Relaxed structures from a DFT study of an O vacancy in amorphous Ga-Zn oxide (Ga:Zn = 2:1)

They can include metastable forms and reference structures, such as a clean host or a free molecule. Learned potentials proposed many of the starting structures, and made any amorphous part.

A periodic cell (Ga48O95Zn24, charge +2), relaxed in r2SCAN:
167
Lattice="12.7984 0 0 0 12.7984 0 0 0 12.7984" pbc="T T T"
Ga 12.457 4.848 0.235
O 7.683 9.242 0.189
O 6.464 4.139 0.423
O 10.51 1.441 0.499
O 5.297 11.24 0.757
Ga 9.708 12.593 0.817
Zn 12.572 8.094 0.861
Ga 3.511 1.507 0.997
O 9.078 6.337 0.971
Ga 4.582 7.526 1.104
O 5.388 1.447 1.151
O 11.118 4.003 1.235
Zn 2.933 4.69 1.157
O 7.859 12.786 1.176
Zn 7.225 5.733 1.251
Zn 9.035 8.39 1.383
Ga 6.508 10.003 1.443
O 12.171 6.276 1.546
O 2.488 2.881 1.668
O 10.903 8.987 1.691
O 2.713 0.139 1.938
Ga 6.132 2.985 1.916
Zn 0.814 12.683 1.863
Ga 11.052 2.397 2.01
O 3.84 6.152 2.066
Zn 10.443 5.501 2.244
O 5.617 8.569 2.246
O 7.858 2.88 2.331
O 1.085 8.029 2.347
Zn 4.02 11.636 2.282
O 10.676 12.172 2.374
O 12.732 1.611 2.516
Ga 11.438 10.531 2.605
O 0.466 10.879 2.605
O 7.599 10.616 2.805
Ga 7.204 12.426 2.917
Ga 1.256 2.806 2.991
O 3.45 9.937 3.015
O 4.843 3.7 3.05
O 6.66 5.848 3.053
Ga 0.501 6.418 3.144
Ga 1.66 9.54 3.166
O 0.593 4.483 3.361
O 8.631 8.065 3.416
O 5.418 12.42 3.422
O 10.304 2.178 3.642
Ga 4.886 5.673 3.59
Zn 10.565 8.129 3.64
Ga 8.498 2.425 3.949
Ga 4.739 8.965 3.94
Zn 11.345 0.537 3.953
O 9.582 5.358 3.974
Ga 8.019 6.388 4.135
O 8.031 0.586 4.193
O 11.836 6.912 4.268
O 10.936 9.89 4.273
Zn 7.738 9.525 4.495
O 4.537 7.287 4.636
O 2.246 2.907 4.663
Ga 4.138 3.173 4.703
O 1.586 6.309 4.753
O 1.814 9.241 4.991
O 2.824 12.453 5.023
Ga 4.642 12.751 5.021
O 5.87 9.841 5.065
Ga 10.926 5.64 5.242
O 12.755 1.023 5.262
Ga 1.135 4.562 5.293
O 4.421 4.888 5.31
O 7.801 3.327 5.356
O 5.089 1.788 5.461
Zn 1.804 1.144 5.728
O 7.413 6.848 5.747
O 10.525 12.261 5.691
Zn 8.524 12.431 5.76
O 12.103 4.398 5.86
Ga 1.498 7.731 5.927
Zn 2.016 10.944 5.87
Ga 11.146 10.508 5.953
Ga 4.306 6.473 6.328
O 8.038 10.598 6.306
Ga 6.803 2.307 6.42
O 0.064 10.648 6.526
Ga 11.697 0.557 6.652
O 10.186 6.585 6.681
O 5.147 12.177 6.684
Ga 6.107 10.6 6.821
O 7.794 0.864 7.084
O 1.802 4.579 7.067
O 2.833 7.228 7.14
Ga 8.376 6.462 7.194
O 0.198 7.498 7.251
O 10.361 9.516 7.307
O 2.717 1.707 7.358
O 10.629 1.849 7.367
Zn 11.577 3.508 7.434
Zn 4.491 1.032 7.645
Ga 11.249 7.877 7.562
O 5.001 9.263 7.742
O 5.447 6.338 7.796
O 2.35 10.804 7.841
O 5.851 2.85 7.913
O 0.027 0.031 7.987
Ga 2.081 3.181 8.194
Zn 1.483 6.204 8.188
Ga 8.776 10.626 8.187
Ga 0.565 11.065 8.246
Ga 9.209 1.084 8.269
O 8.09 5.039 8.307
O 7.934 7.902 8.376
Ga 6.043 7.929 8.537
Zn 6.122 4.682 8.553
O 6.919 11.003 8.559
O 9.761 12.16 8.66
O 0.268 2.885 8.798
Ga 3.579 9.907 8.812
O 10.878 4.383 9.05
O 10.94 7.546 9.344
Ga 0.207 1.122 9.422
O 8.518 2.34 9.396
Ga 9.133 4.067 9.443
O 5.094 0.695 9.49
Zn 6.565 1.993 9.6
Ga 9.25 8.121 9.746
O 2.865 3.412 9.837
Ga 5.862 11.799 9.845
O 0.839 5.538 9.936
O 2.541 8.765 9.949
O 9.13 9.922 9.95
O 12.734 10.624 9.9
O 1.787 0.589 10.11
Ga 12.324 4.168 10.144
O 4.382 10.792 10.224
O 5.624 8.085 10.314
Zn 3.527 1.658 10.406
Zn 10.838 11.701 10.361
O 11.532 0.796 10.456
O 6.237 4.296 10.519
Zn 12.365 7.069 10.613
O 3.736 6.034 10.831
Ga 3.851 7.833 10.909
Ga 1.15 9.688 10.991
Ga 2.416 4.717 11.148
O 8.669 7.188 11.186
O 8.954 4.276 11.334
O 6.803 11.849 11.417
O 6.945 1.709 11.571
Zn 8.333 10.676 11.608
O 12.515 3.229 11.717
O 11.405 5.695 11.662
Zn 6.922 7.868 11.73
Ga 7.388 3.423 11.794
Ga 5.135 5.058 11.808
O 0.224 8.375 11.827
Ga 1.849 12.66 11.794
Ga 9.615 5.858 12.039
O 2.101 10.865 12.034
O 3.46 0.754 12.119
Ga 11.919 1.501 12.101
O 9.963 11.547 12.149
Zn 4.06 10.558 12.175
O 3.792 3.941 12.342
O 3.863 8.582 12.594
Ga 6.459 0.345 12.747
O 1.436 5.164 12.698
O 0.398 0.36 12.789
O 5.852 6.598 12.797

A periodic cell (Ga48O95Zn24, charge +2), relaxed in HSE06:
167
Lattice="12.7984 0 0 0 12.7984 0 0 0 12.7984" pbc="T T T"
Ga 12.451 4.852 0.226
O 7.676 9.24 0.194
O 6.47 4.14 0.421
O 10.526 1.437 0.507
O 5.275 11.194 0.773
Ga 9.721 12.594 0.823
Zn 12.577 8.094 0.865
Ga 3.518 1.484 1.004
O 9.074 6.336 0.962
O 5.397 1.449 1.129
Zn 2.933 4.678 1.145
Ga 4.575 7.515 1.104
O 11.145 3.993 1.246
O 7.869 12.781 1.178
Zn 7.218 5.735 1.251
Zn 9.038 8.392 1.385
Ga 6.495 9.985 1.446
O 12.176 6.272 1.543
O 2.516 2.868 1.682
O 10.905 8.993 1.696
O 2.723 0.123 1.938
Ga 6.13 2.986 1.908
Zn 0.824 12.68 1.861
Ga 11.074 2.388 2.014
O 3.846 6.138 2.063
Zn 10.441 5.492 2.23
O 5.604 8.553 2.249
O 7.847 2.856 2.328
Zn 4.024 11.616 2.296
O 1.089 8.021 2.351
O 10.693 12.167 2.37
O 12.749 1.615 2.526
Ga 11.45 10.53 2.607
O 0.473 10.866 2.594
O 7.577 10.609 2.806
Ga 7.197 12.416 2.911
Ga 1.272 2.81 2.988
O 3.446 9.925 3.048
O 4.86 3.696 3.056
O 6.663 5.85 3.055
Ga 0.493 6.418 3.143
Ga 1.658 9.529 3.173
O 0.617 4.484 3.36
O 8.635 8.067 3.42
O 5.418 12.429 3.425
O 10.302 2.165 3.629
Ga 4.89 5.669 3.586
Zn 10.567 8.148 3.649
Ga 8.497 2.401 3.935
Ga 4.743 8.953 3.946
Zn 11.344 0.539 3.968
O 9.585 5.367 3.967
Ga 8.025 6.389 4.129
O 8.039 0.564 4.181
O 11.824 6.905 4.254
O 10.961 9.9 4.278
Zn 7.722 9.52 4.499
O 4.536 7.279 4.635
O 2.252 2.906 4.659
Ga 4.141 3.174 4.697
O 1.565 6.311 4.757
O 1.778 9.242 4.997
O 2.833 12.449 5.039
Ga 4.643 12.758 5.021
O 5.864 9.827 5.08
Ga 10.922 5.644 5.237
O 12.759 1.007 5.274
O 7.811 3.302 5.342
Ga 1.127 4.565 5.287
O 4.413 4.887 5.3
O 5.09 1.793 5.457
Zn 1.814 1.148 5.722
O 7.428 6.841 5.741
O 10.53 12.255 5.705
O 12.096 4.4 5.85
Zn 8.53 12.431 5.762
Ga 1.49 7.729 5.927
Zn 2.017 10.937 5.881
Ga 11.152 10.505 5.962
Ga 4.298 6.466 6.32
O 8.028 10.604 6.328
Ga 6.809 2.303 6.411
O 0.061 10.666 6.544
Ga 11.708 0.54 6.66
O 10.187 6.582 6.68
O 5.156 12.187 6.676
Ga 6.102 10.609 6.83
O 7.808 0.872 7.079
O 1.787 4.569 7.062
O 2.827 7.217 7.127
Ga 8.38 6.463 7.191
O 0.19 7.5 7.248
O 10.359 9.508 7.298
O 2.721 1.713 7.362
O 10.644 1.836 7.368
Zn 11.573 3.503 7.425
Zn 4.498 1.036 7.646
Ga 11.243 7.876 7.561
O 5.443 6.34 7.784
O 5.005 9.276 7.76
O 5.865 2.85 7.901
O 2.352 10.801 7.853
O 0.024 0.028 8.003
Ga 2.077 3.18 8.192
Zn 1.468 6.197 8.172
Ga 8.754 10.649 8.199
Ga 9.218 1.089 8.263
O 8.1 5.04 8.299
Ga 0.572 11.069 8.257
O 7.922 7.888 8.377
Zn 6.134 4.685 8.541
Ga 6.034 7.924 8.534
O 6.904 11.035 8.568
O 9.75 12.167 8.673
O 0.269 2.881 8.796
Ga 3.583 9.919 8.826
O 10.884 4.378 9.046
O 10.926 7.558 9.341
Ga 0.207 1.125 9.425
O 8.531 2.348 9.382
Ga 9.14 4.072 9.436
O 5.097 0.712 9.498
Zn 6.579 2 9.59
Ga 9.238 8.13 9.736
O 2.848 3.417 9.835
O 0.828 5.539 9.932
O 9.093 9.922 9.944
O 12.74 10.623 9.904
Ga 5.852 11.815 9.863
O 2.548 8.779 9.959
O 1.779 0.592 10.116
Ga 12.332 4.163 10.13
O 4.384 10.8 10.235
O 5.615 8.079 10.309
Zn 3.514 1.661 10.41
Zn 10.839 11.716 10.371
O 11.542 0.8 10.466
O 6.236 4.31 10.515
Zn 12.35 7.07 10.614
O 3.729 6.038 10.822
Ga 3.847 7.832 10.908
Ga 1.146 9.688 10.996
Ga 2.416 4.722 11.143
O 8.669 7.203 11.181
O 8.948 4.299 11.319
O 6.791 11.87 11.434
O 6.984 1.734 11.562
Zn 8.323 10.684 11.618
O 12.498 3.235 11.705
O 11.395 5.707 11.671
Zn 6.917 7.866 11.726
Ga 7.389 3.451 11.786
Ga 5.13 5.07 11.794
O 0.221 8.377 11.824
Ga 1.844 12.663 11.794
Ga 9.61 5.875 12.03
O 2.091 10.87 12.031
O 3.439 0.767 12.122
Ga 11.923 1.509 12.104
Zn 4.046 10.543 12.184
O 9.956 11.553 12.152
O 3.796 3.957 12.328
O 3.853 8.562 12.595
Ga 6.504 0.388 12.739
O 1.431 5.14 12.689
O 0.402 0.372 12.79
O 5.845 6.596 12.791

A periodic cell (Ga48O95Zn24, charge +2), relaxed in r2SCAN:
167
Lattice="12.7984 0 0 0 12.7984 0 0 0 12.7984" pbc="T T T"
O 0.399 0.325 0.01
O 7.724 9.24 0.16
O 6.584 4.155 0.435
Ga 12.479 4.816 0.449
O 10.341 1.479 0.479
O 5.354 11.233 0.742
Ga 9.742 12.545 0.849
Zn 12.544 8.194 0.854
Ga 3.628 1.455 1.031
O 10.624 4.23 1.013
O 9.017 6.472 0.968
Zn 2.873 4.727 1.129
Ga 4.551 7.547 1.093
O 7.885 0.015 1.175
O 5.507 1.433 1.19
Zn 7.189 5.841 1.213
Zn 9.101 8.463 1.385
Ga 6.558 9.986 1.415
O 11.999 6.403 1.47
Ga 9.85 2.76 1.724
O 2.767 2.879 1.76
O 10.934 9.092 1.751
O 2.841 0.053 1.894
Ga 6.226 3.018 1.859
Zn 0.946 12.641 1.877
O 3.875 6.149 2.061
O 5.639 8.567 2.214
O 8.017 2.826 2.312
Zn 10.354 5.689 2.279
O 1.121 7.964 2.294
Zn 4.104 11.551 2.302
O 0.599 4.529 2.424
O 10.727 12.239 2.397
O 0.182 1.519 2.49
O 0.542 10.839 2.584
Ga 11.5 10.622 2.688
Ga 1.292 2.868 2.82
O 7.636 10.611 2.785
Ga 7.206 12.412 2.912
O 6.715 5.894 3.047
Ga 0.478 6.344 2.998
O 5.037 3.715 3.08
Ga 1.68 9.468 3.139
O 3.469 9.891 3.053
O 10.248 2.383 3.496
O 8.716 8.103 3.46
O 5.442 12.366 3.483
Zn 11.543 0.965 3.636
Ga 4.94 5.676 3.568
Zn 10.655 8.187 3.674
Ga 4.8 8.94 3.926
O 9.578 5.352 4.021
Ga 8.497 2.383 4.104
O 8.077 0.552 4.184
Ga 8.052 6.44 4.153
O 11.866 6.844 4.206
O 11.116 9.904 4.353
Zn 7.794 9.536 4.513
O 2.161 3.062 4.595
Ga 4.137 3.197 4.637
O 1.523 6.095 4.641
O 4.55 7.276 4.617
O 1.747 9.159 4.971
O 2.765 12.464 5.046
Ga 4.596 12.772 5.043
O 5.925 9.791 5.061
Ga 10.97 5.615 5.247
O 12.648 1.119 5.256
O 4.403 4.893 5.279
O 5.008 1.785 5.394
O 7.627 3.279 5.363
Ga 1.224 4.496 5.511
Zn 1.705 1.187 5.628
O 12.16 4.333 5.838
O 7.424 6.872 5.761
Ga 1.46 7.585 5.813
Zn 1.968 10.9 5.808
Zn 8.514 12.411 5.791
O 10.463 12.191 5.901
Ga 11.228 10.527 6.046
Ga 4.344 6.474 6.31
O 8.043 10.57 6.33
Ga 6.612 2.259 6.458
Ga 11.599 0.625 6.629
O 0.169 10.654 6.63
O 10.223 6.56 6.677
O 5.038 12.059 6.673
Ga 6.113 10.56 6.81
O 2.8 7.163 7.037
O 7.702 0.848 7.084
O 1.881 4.534 7.207
Ga 8.408 6.472 7.193
O 0.189 7.371 7.163
O 2.548 1.599 7.345
O 10.528 1.923 7.348
O 10.407 9.49 7.336
Zn 11.611 3.52 7.518
Ga 11.283 7.851 7.575
O 4.974 9.248 7.738
O 5.457 6.384 7.782
Zn 3.738 0.181 7.88
O 5.82 2.965 7.937
O 2.513 11.145 7.91
O 12.706 0.133 8.023
Zn 1.517 6.22 8.238
Ga 8.791 10.607 8.217
Ga 9.13 1.1 8.261
Ga 2.074 3.08 8.287
O 8.133 5.046 8.287
Ga 0.648 11.26 8.294
O 7.963 7.894 8.39
Zn 6.163 4.74 8.519
Ga 6.071 7.951 8.547
O 6.913 10.954 8.557
Ga 3.602 9.948 8.817
O 9.673 12.193 8.761
O 0.251 2.932 8.911
O 10.876 4.362 9.113
O 4.968 0.578 9.411
O 8.428 2.338 9.402
Ga 9.119 4.046 9.445
O 10.999 7.538 9.357
Ga 0.15 1.175 9.502
Zn 6.434 1.924 9.45
Ga 9.294 8.062 9.775
O 2.888 3.414 9.882
O 2.528 8.822 9.897
O 12.794 10.729 9.905
Ga 5.895 11.777 9.854
O 0.842 5.555 9.956
O 9.132 9.867 9.957
O 1.786 0.603 10.08
Ga 12.25 4.251 10.331
O 5.657 8.093 10.326
O 4.437 10.744 10.261
Zn 10.819 11.816 10.4
Zn 3.61 1.725 10.465
O 6.239 4.492 10.498
O 11.522 0.873 10.59
O 3.683 6.121 10.737
Zn 12.392 7.078 10.682
Ga 3.859 7.91 10.885
Ga 1.155 9.751 10.988
Ga 2.382 4.787 11.13
O 8.735 7.082 11.189
O 8.937 4.216 11.335
O 6.887 11.892 11.387
O 6.687 1.776 11.47
O 11.458 5.637 11.645
Zn 8.372 10.651 11.594
Ga 7.286 3.464 11.669
Ga 5.077 5.197 11.719
Zn 7.01 7.82 11.701
O 0.226 8.449 11.827
Ga 1.855 12.709 11.787
O 12.523 3.25 11.905
O 2.131 10.913 12.022
O 3.483 0.785 12.124
Ga 9.673 5.729 12.143
Zn 4.061 10.586 12.21
O 9.996 11.514 12.178
Ga 11.918 1.539 12.279
O 3.806 4.055 12.313
O 3.82 8.606 12.59
Ga 6.515 0.371 12.705
O 1.417 5.247 12.669
O 5.82 6.64 12.768

A periodic cell (Ga48O95Zn24, charge +2), relaxed in HSE06:
167
Lattice="12.7984 0 0 0 12.7984 0 0 0 12.7984" pbc="T T T"
O 0.4 0.343 0.018
O 7.718 9.238 0.168
O 6.601 4.153 0.442
Ga 12.469 4.816 0.439
O 10.346 1.471 0.484
O 5.331 11.181 0.763
O 9.022 6.466 0.949
Zn 12.554 8.192 0.858
Ga 9.752 12.541 0.856
Ga 3.639 1.44 1.038
O 10.655 4.206 1.035
Zn 2.863 4.717 1.123
Ga 4.548 7.534 1.092
O 7.893 0.003 1.18
O 5.521 1.436 1.169
Zn 7.188 5.842 1.211
Zn 9.107 8.461 1.387
Ga 6.545 9.966 1.423
O 12.011 6.395 1.465
Ga 9.857 2.749 1.729
O 2.798 2.87 1.773
O 10.94 9.094 1.754
O 2.854 0.042 1.892
Ga 6.234 3.016 1.856
Zn 0.959 12.639 1.88
O 3.881 6.137 2.058
O 5.626 8.55 2.219
O 8.022 2.804 2.305
Zn 10.359 5.68 2.263
O 1.126 7.959 2.301
Zn 4.106 11.536 2.315
O 0.637 4.534 2.423
O 10.744 12.23 2.389
O 0.217 1.515 2.52
O 0.549 10.828 2.58
Ga 11.512 10.62 2.69
Ga 1.316 2.874 2.819
O 7.615 10.598 2.791
Ga 7.199 12.396 2.909
O 6.72 5.897 3.045
Ga 0.479 6.341 2.995
O 5.057 3.708 3.085
Ga 1.681 9.46 3.147
O 3.467 9.882 3.083
O 10.242 2.366 3.497
O 8.724 8.098 3.458
O 5.442 12.377 3.485
Zn 11.564 0.983 3.646
Ga 4.947 5.673 3.561
Zn 10.663 8.203 3.682
Ga 4.802 8.929 3.933
O 9.582 5.355 4.012
Ga 8.493 2.356 4.093
Ga 8.061 6.436 4.144
O 8.079 0.53 4.175
O 11.854 6.831 4.185
O 11.129 9.915 4.356
Zn 7.78 9.519 4.519
O 2.167 3.068 4.596
Ga 4.143 3.199 4.63
O 1.506 6.099 4.648
O 4.555 7.267 4.616
O 1.727 9.159 4.977
Ga 4.593 12.779 5.041
O 5.92 9.778 5.073
O 2.769 12.465 5.057
Ga 10.969 5.612 5.238
O 12.65 1.108 5.277
O 7.631 3.257 5.348
O 4.399 4.892 5.266
O 5.005 1.789 5.394
Ga 1.221 4.497 5.505
Zn 1.71 1.188 5.631
O 12.159 4.335 5.832
O 7.447 6.877 5.75
Ga 1.459 7.585 5.815
Zn 1.969 10.897 5.817
Zn 8.522 12.408 5.791
O 10.465 12.178 5.928
Ga 11.235 10.519 6.056
Ga 4.338 6.465 6.301
O 8.03 10.574 6.353
Ga 6.614 2.258 6.451
Ga 11.604 0.609 6.642
O 0.17 10.669 6.64
O 10.228 6.551 6.673
O 5.039 12.066 6.665
Ga 6.105 10.568 6.817
O 2.799 7.151 7.027
O 7.712 0.858 7.074
O 1.868 4.528 7.203
Ga 8.414 6.476 7.186
O 0.188 7.374 7.162
O 10.538 1.913 7.346
O 10.411 9.474 7.325
O 2.545 1.603 7.355
Zn 11.61 3.515 7.512
Ga 11.282 7.843 7.572
O 5.457 6.385 7.765
O 4.979 9.259 7.754
Zn 3.747 0.189 7.876
O 5.836 2.968 7.929
O 2.517 11.144 7.921
O 12.702 0.127 8.04
Zn 1.506 6.212 8.226
Ga 8.76 10.638 8.226
Ga 9.133 1.111 8.251
Ga 2.066 3.083 8.288
O 8.141 5.052 8.28
Ga 0.655 11.26 8.302
O 7.95 7.884 8.386
Zn 6.174 4.744 8.509
Ga 6.061 7.944 8.542
O 6.892 10.99 8.564
Ga 3.606 9.957 8.83
O 9.656 12.206 8.769
O 0.248 2.929 8.91
O 10.878 4.358 9.11
O 4.968 0.59 9.421
Zn 6.445 1.93 9.443
O 8.439 2.348 9.388
Ga 9.124 4.052 9.435
O 10.986 7.548 9.352
Ga 0.148 1.178 9.505
Ga 9.284 8.082 9.754
O 2.872 3.416 9.882
O 2.533 8.834 9.905
O 9.094 9.876 9.946
O 0.006 10.722 9.903
Ga 5.881 11.791 9.873
O 0.831 5.556 9.954
O 1.774 0.605 10.093
Ga 12.248 4.255 10.326
O 5.643 8.085 10.318
O 4.437 10.747 10.273
Zn 10.801 11.839 10.407
Zn 3.585 1.721 10.466
O 6.232 4.504 10.496
O 11.529 0.876 10.597
O 3.668 6.125 10.723
Zn 12.381 7.082 10.68
Ga 3.851 7.909 10.882
Ga 1.152 9.753 10.993
Ga 2.377 4.789 11.125
O 8.729 7.115 11.176
O 8.93 4.249 11.318
O 6.869 11.905 11.407
O 6.737 1.798 11.462
O 11.446 5.642 11.644
Zn 8.359 10.658 11.605
Ga 7.287 3.496 11.666
Ga 5.063 5.214 11.698
Zn 6.997 7.828 11.697
O 0.224 8.45 11.824
Ga 1.847 12.712 11.796
O 12.504 3.255 11.894
O 2.12 10.918 12.023
O 3.46 0.801 12.13
Ga 9.663 5.767 12.109
Zn 4.046 10.568 12.22
O 9.984 11.518 12.179
Ga 11.916 1.545 12.28
O 3.806 4.077 12.304
O 3.81 8.582 12.591
Ga 6.563 0.414 12.696
O 1.407 5.223 12.657
O 5.816 6.636 12.76

A periodic cell (Ga48O95Zn24, charge +2), relaxed in r2SCAN:
167
Lattice="12.7984 0 0 0 12.7984 0 0 0 12.7984" pbc="T T T"
O 0.344 0.334 0.1
O 7.73 9.252 0.127
O 10.31 1.505 0.435
O 6.674 4.11 0.406
Ga 12.569 4.893 0.376
O 5.312 11.204 0.711
Ga 9.764 12.518 0.691
O 10.149 4.308 0.908
Ga 3.561 1.419 0.975
O 9.036 6.576 0.984
Zn 12.567 8.154 0.963
O 5.433 1.413 1.114
O 12.637 3.176 1.061
Zn 3.06 4.626 1.084
Ga 4.565 7.507 1.087
O 7.88 12.786 1.097
Zn 7.257 5.802 1.208
Zn 9.108 8.509 1.405
Ga 6.54 9.982 1.377
O 12.134 6.229 1.576
O 2.8 12.705 1.646
Ga 9.7 2.739 1.68
O 2.686 2.838 1.713
Ga 6.181 2.979 1.81
O 10.964 9.031 1.805
O 3.895 6.101 2.044
Zn 0.927 12.617 2.035
O 5.604 8.578 2.195
O 10.624 12.127 2.221
O 7.923 2.676 2.347
Zn 10.349 5.682 2.279
Zn 4.086 11.525 2.314
O 1.124 8.003 2.397
Ga 1.059 2.911 2.537
O 0.517 10.818 2.601
Ga 11.472 10.64 2.686
O 7.608 10.592 2.755
Ga 7.238 12.402 2.864
O 5.015 3.706 3.027
O 6.746 5.902 3.033
O 0.445 1.316 3.134
Ga 0.548 6.419 3.201
O 3.428 9.903 3.154
O 0.723 4.534 3.324
Ga 1.633 9.517 3.29
O 5.447 12.378 3.429
O 10.217 2.455 3.46
O 8.726 8.151 3.483
Ga 4.979 5.666 3.57
Zn 10.643 8.258 3.768
Ga 4.795 8.933 3.925
O 9.602 5.409 4.036
Ga 8.473 2.326 4.125
Ga 8.069 6.479 4.147
O 8.089 0.498 4.184
Zn 11.69 1.586 4.201
O 11.872 6.936 4.268
O 11.219 9.963 4.411
Zn 7.774 9.541 4.51
Ga 4.18 3.191 4.648
O 4.546 7.271 4.604
O 2.348 3.004 4.718
O 1.636 6.332 4.791
O 2.77 12.5 4.989
Ga 4.608 12.768 5.009
O 5.917 9.789 5.055
O 1.555 9.368 5.155
Ga 1.27 4.52 5.257
O 4.554 4.889 5.282
Ga 10.991 5.672 5.272
O 5.088 1.76 5.356
O 7.692 3.244 5.42
Zn 1.743 1.274 5.491
O 12.192 4.419 5.809
O 7.435 6.923 5.752
Zn 8.544 12.382 5.797
O 12.653 1.505 5.856
O 10.48 12.25 5.921
Ga 1.52 7.738 5.967
Zn 1.904 11.099 5.982
Ga 11.32 10.621 6.095
Ga 4.329 6.46 6.303
O 8.035 10.529 6.333
Ga 6.609 2.223 6.45
O 5.013 12.017 6.64
O 10.228 6.64 6.684
Ga 6.083 10.523 6.805
O 0.095 11.396 6.821
Ga 11.629 0.465 6.957
O 1.975 4.567 7.05
O 7.609 0.76 7.093
O 2.878 7.242 7.141
Ga 8.414 6.488 7.175
Zn 11.629 3.334 7.274
O 0.247 7.477 7.301
O 2.504 1.458 7.392
O 10.412 1.843 7.354
O 10.522 9.541 7.367
Ga 11.309 7.867 7.627
O 5.478 6.375 7.764
O 4.94 9.226 7.751
Zn 3.797 0.165 7.861
O 5.784 2.936 7.919
O 2.482 11.162 8.003
Ga 2.142 3.086 8.087
Ga 9.05 1.013 8.247
O 8.124 5.029 8.22
Zn 1.533 6.139 8.163
Ga 8.744 10.509 8.177
O 7.973 7.895 8.407
Zn 6.17 4.718 8.463
O 0.316 2.956 8.648
Ga 6.061 7.936 8.551
O 6.877 10.843 8.571
O 12.123 0.144 8.75
Ga 0.735 11.626 8.678
Ga 3.555 9.9 8.832
O 9.553 12.099 8.76
O 10.863 4.326 8.897
Ga 9.134 3.992 9.324
O 4.981 0.528 9.413
Zn 6.451 1.865 9.385
O 8.398 2.289 9.386
O 11.007 7.467 9.398
Ga 0.202 1.447 9.697
O 2.823 3.309 9.809
Ga 9.293 7.957 9.815
O 0.856 5.479 9.922
O 2.512 8.76 9.931
O 9.211 9.793 9.943
O 12.715 10.513 9.92
Ga 5.867 11.699 9.854
O 1.52 0.214 10.039
Ga 12.237 4.186 10.071
Zn 10.82 11.296 10.16
O 5.68 8.043 10.343
O 4.403 10.688 10.285
O 6.252 4.467 10.446
Zn 3.833 1.827 10.482
O 3.705 6.071 10.715
Zn 12.393 6.956 10.688
Ga 3.876 7.866 10.876
Ga 2.431 4.715 11.048
Ga 1.114 9.61 11.032
O 12.304 2.518 11.052
O 8.941 4.15 11.204
O 8.762 6.958 11.217
O 6.584 1.76 11.428
O 6.876 11.865 11.361
Zn 8.369 10.648 11.549
Ga 7.302 3.415 11.59
O 11.524 5.362 11.627
Ga 5.127 5.183 11.678
Zn 7.057 7.766 11.72
O 0.215 8.286 11.896
Ga 1.787 12.631 11.857
O 3.307 0.883 12.022
O 2.059 10.83 12.038
O 10.011 11.581 11.951
O 3.889 3.961 12.221
Ga 9.657 5.535 12.231
Zn 3.997 10.519 12.23
O 1.515 5.104 12.633
O 3.797 8.538 12.588
Ga 6.493 0.344 12.671
Ga 12.09 1.811 12.772
O 5.841 6.594 12.771
